Relaxed crystal structures

ZrGe7 (R-3m), relaxed in r2SCAN:
{"group": "R-3m", "cell": {"a": 3.851, "c": 38.19}, "sites": [["Zr", "3a", 0, 0, 0], ["Ge", "3b", 0, 0, 0.5], ["Ge", "6c", 0, 0, 0.0786], ["Ge", "6c", 0, 0, 0.2026], ["Ge", "6c", 0, 0, 0.2883]]}

ZrGe7 (Cmcm), relaxed in r2SCAN:
{"group": "Cmcm", "cell": {"a": 3.847, "b": 45.001, "c": 3.922}, "sites": [["Zr", "4c", 0, 0.7973, 0.25], ["Ge", "4c", 0, 0.016, 0.25], ["Ge", "4c", 0, 0.5486, 0.25], ["Ge", "4c", 0, 0.4192, 0.25], ["Ge", "4c", 0, 0.8866, 0.25], ["Ge", "4c", 0, 0.1461, 0.25], ["Ge", "4c", 0, 0.6821, 0.25], ["Ge", "4c", 0, 0.2495, 0.25]]}

ZrGe7 (Pmma), relaxed in r2SCAN:
{"group": "Pmma", "cell": {"a": 3.947, "b": 3.98, "c": 21.161}, "sites": [["Zr", "2f", 0.25, 0.5, 0.929], ["Ge", "2e", 0.25, 0, 0.0434], ["Ge", "2f", 0.25, 0.5, 0.1653], ["Ge", "2e", 0.25, 0, 0.8243], ["Ge", "2e", 0.25, 0, 0.256], ["Ge", "2f", 0.25, 0.5, 0.3292], ["Ge", "2f", 0.25, 0.5, 0.6016], ["Ge", "2e", 0.25, 0, 0.5341]]}

ZrGaGe6 (Pmma), relaxed in r2SCAN:
{"group": "Pmma", "cell": {"a": 3.903, "b": 3.94, "c": 21.408}, "sites": [["Zr", "2f", 0.25, 0.5, 0.929], ["Ge", "2e", 0.25, 0, 0.0425], ["Ge", "2f", 0.25, 0.5, 0.1675], ["Ge", "2e", 0.25, 0, 0.8242], ["Ga", "2e", 0.25, 0, 0.2594], ["Ge", "2f", 0.25, 0.5, 0.3306], ["Ge", "2f", 0.25, 0.5, 0.6014], ["Ge", "2e", 0.25, 0, 0.5338]]}

ZrGe7 (Pmma), relaxed in r2SCAN:
{"group": "Pmma", "cell": {"a": 3.689, "b": 7.914, "c": 12.917}, "sites": [["Zr", "2e", 0.25, 0, 0.7289], ["Ge", "2e", 0.25, 0, 0.0649], ["Ge", "4k", 0.25, 0.2502, 0.1717], ["Ge", "2f", 0.25, 0.5, 0.0593], ["Ge", "4k", 0.25, 0.2201, 0.3622], ["Ge", "2f", 0.25, 0.5, 0.4398]]}

ZrGe7 (Pmma), relaxed in r2SCAN:
{"group": "Pmma", "cell": {"a": 3.876, "b": 3.97, "c": 22.905}, "sites": [["Zr", "2f", 0.25, 0.5, 0.9409], ["Ge", "2e", 0.25, 0, 0.0436], ["Ge", "2f", 0.25, 0.5, 0.1524], ["Ge", "2e", 0.25, 0, 0.2146], ["Ge", "2e", 0.25, 0, 0.7207], ["Ge", "2f", 0.25, 0.5, 0.6584], ["Ge", "2f", 0.25, 0.5, 0.4057], ["Ge", "2e", 0.25, 0, 0.468]]}

ZrGe7 (Imma), relaxed in r2SCAN:
{"group": "Imma", "cell": {"a": 3.861, "b": 3.942, "c": 46.547}, "sites": [["Zr", "4e", 0, 0.25, 0.5319], ["Ge", "4e", 0, 0.25, 0.0202], ["Ge", "4e", 0, 0.25, 0.9216], ["Ge", "4e", 0, 0.25, 0.1092], ["Ge", "4e", 0, 0.25, 0.3589], ["Ge", "4e", 0, 0.25, 0.6719], ["Ge", "4e", 0, 0.25, 0.7966], ["Ge", "4e", 0, 0.25, 0.2342]]}

ZrGe7 (Cmcm), relaxed in r2SCAN:
{"group": "Cmcm", "cell": {"a": 3.895, "b": 219.897, "c": 3.924}, "sites": [["Zr", "4c", 0, 0.8274, 0.25], ["Zr", "4c", 0, 0.6921, 0.25], ["Zr", "4c", 0, 0.2063, 0.25], ["Zr", "4c", 0, 0.274, 0.25], ["Zr", "4c", 0, 0.7598, 0.25], ["Ge", "4c", 0, 0.0033, 0.25], ["Ge", "4c", 0, 0.5099, 0.25], ["Ge", "4c", 0, 0.4836, 0.25], ["Ge", "4c", 0, 0.977, 0.25], ["Ge", "4c", 0, 0.0295, 0.25], ["Ge", "4c", 0, 0.5361, 0.25], ["Ge", "4c", 0, 0.4573, 0.25], ["Ge", "4c", 0, 0.9507, 0.25], ["Ge", "4c", 0, 0.0558, 0.25], ["Ge", "4c", 0, 0.5624, 0.25], ["Ge", "4c", 0, 0.4311, 0.25], ["Ge", "4c", 0, 0.9245, 0.25], ["Ge", "4c", 0, 0.0821, 0.25], ["Ge", "4c", 0, 0.5887, 0.25], ["Ge", "4c", 0, 0.4048, 0.25], ["Ge", "4c", 0, 0.8982, 0.25], ["Ge", "4c", 0, 0.1083, 0.25], ["Ge", "4c", 0, 0.6149, 0.25], ["Ge", "4c", 0, 0.3785, 0.25], ["Ge", "4c", 0, 0.8719, 0.25], ["Ge", "4c", 0, 0.1346, 0.25], ["Ge", "4c", 0, 0.6412, 0.25], ["Ge", "4c", 0, 0.3522, 0.25], ["Ge", "4c", 0, 0.8456, 0.25], ["Ge", "4c", 0, 0.1611, 0.25], ["Ge", "4c", 0, 0.6684, 0.25], ["Ge", "4c", 0, 0.1822, 0.25], ["Ge", "4c", 0, 0.3177, 0.25], ["Ge", "4c", 0, 0.8049, 0.25], ["Ge", "4c", 0, 0.2968, 0.25], ["Ge", "4c", 0, 0.7161, 0.25], ["Ge", "4c", 0, 0.7839, 0.25], ["Ge", "4c", 0, 0.229, 0.25], ["Ge", "4c", 0, 0.7371, 0.25], ["Ge", "4c", 0, 0.25, 0.25]]}

ZrGe7 (Pmma), relaxed in r2SCAN:
{"group": "Pmma", "cell": {"a": 3.901, "b": 3.934, "c": 110.397}, "sites": [["Zr", "2f", 0.25, 0.5, 0.9859], ["Zr", "2e", 0.25, 0, 0.0533], ["Zr", "2e", 0.25, 0, 0.9186], ["Zr", "2f", 0.25, 0.5, 0.1206], ["Zr", "2f", 0.25, 0.5, 0.8528], ["Ge", "2e", 0.25, 0, 0.008], ["Ge", "2f", 0.25, 0.5, 0.0337], ["Ge", "2e", 0.25, 0, 0.9664], ["Ge", "2f", 0.25, 0.5, 0.9406], ["Ge", "2f", 0.25, 0.5, 0.0754], ["Ge", "2e", 0.25, 0, 0.101], ["Ge", "2f", 0.25, 0.5, 0.899], ["Ge", "2e", 0.25, 0, 0.8733], ["Ge", "2e", 0.25, 0, 0.1437], ["Ge", "2f", 0.25, 0.5, 0.1665], ["Ge", "2e", 0.25, 0, 0.1795], ["Ge", "2e", 0.25, 0, 0.8072], ["Ge", "2f", 0.25, 0.5, 0.7941], ["Ge", "2f", 0.25, 0.5, 0.219], ["Ge", "2e", 0.25, 0, 0.2321], ["Ge", "2e", 0.25, 0, 0.7548], ["Ge", "2f", 0.25, 0.5, 0.7418], ["Ge", "2f", 0.25, 0.5, 0.2714], ["Ge", "2e", 0.25, 0, 0.2844], ["Ge", "2e", 0.25, 0, 0.7025], ["Ge", "2f", 0.25, 0.5, 0.6895], ["Ge", "2f", 0.25, 0.5, 0.3236], ["Ge", "2e", 0.25, 0, 0.3366], ["Ge", "2e", 0.25, 0, 0.6502], ["Ge", "2f", 0.25, 0.5, 0.6372], ["Ge", "2f", 0.25, 0.5, 0.3759], ["Ge", "2e", 0.25, 0, 0.3889], ["Ge", "2e", 0.25, 0, 0.598], ["Ge", "2f", 0.25, 0.5, 0.585], ["Ge", "2f", 0.25, 0.5, 0.4282], ["Ge", "2e", 0.25, 0, 0.4412], ["Ge", "2e", 0.25, 0, 0.5457], ["Ge", "2f", 0.25, 0.5, 0.5327], ["Ge", "2f", 0.25, 0.5, 0.4804], ["Ge", "2e", 0.25, 0, 0.4934]]}

ZrGe7 (Cmcm), relaxed in r2SCAN:
{"group": "Cmcm", "cell": {"a": 3.895, "b": 89.469, "c": 3.952}, "sites": [["Zr", "4c", 0, 0.8067, 0.25], ["Zr", "4c", 0, 0.2742, 0.25], ["Ge", "4c", 0, 0.008, 0.25], ["Ge", "4c", 0, 0.5242, 0.25], ["Ge", "4c", 0, 0.4598, 0.25], ["Ge", "4c", 0, 0.9435, 0.25], ["Ge", "4c", 0, 0.0725, 0.25], ["Ge", "4c", 0, 0.5888, 0.25], ["Ge", "4c", 0, 0.3952, 0.25], ["Ge", "4c", 0, 0.8789, 0.25], ["Ge", "4c", 0, 0.1371, 0.25], ["Ge", "4c", 0, 0.6536, 0.25], ["Ge", "4c", 0, 0.3305, 0.25], ["Ge", "4c", 0, 0.6979, 0.25], ["Ge", "4c", 0, 0.2189, 0.25], ["Ge", "4c", 0, 0.7501, 0.25]]}

ZrGe7 (P2/c), relaxed in r2SCAN:
{"group": "P2/c", "cell": {"a": 49.246, "b": 3.925, "c": 7.125, "beta": 94.13}, "sites": [["Zr", "4g", 0.0333, -0.0002, 0.1417], ["Zr", "4g", 0.1233, 0.4965, 0.4363], ["Ge", "4g", 0.0182, 0.5, 0.3841], ["Ge", "4g", 0.078, 0.4994, 0.664], ["Ge", "4g", 0.0792, 0.0003, 0.9145], ["Ge", "4g", 0.142, 0.013, 0.1957], ["Ge", "4g", 0.1904, 0.2079, 0.2351], ["Ge", "4g", 0.2079, 0.2839, 0.9176], ["Ge", "4g", 0.2581, 0.2657, 0.9435], ["Ge", "4g", 0.2748, 0.2378, 0.6235], ["Ge", "4g", 0.3249, 0.2447, 0.6484], ["Ge", "4g", 0.3416, 0.2541, 0.328], ["Ge", "4g", 0.3916, 0.2519, 0.3531], ["Ge", "4g", 0.4083, 0.2485, 0.0326], ["Ge", "4g", 0.4583, 0.2492, 0.0579], ["Ge", "4g", 0.475, 0.2507, 0.7373]]}
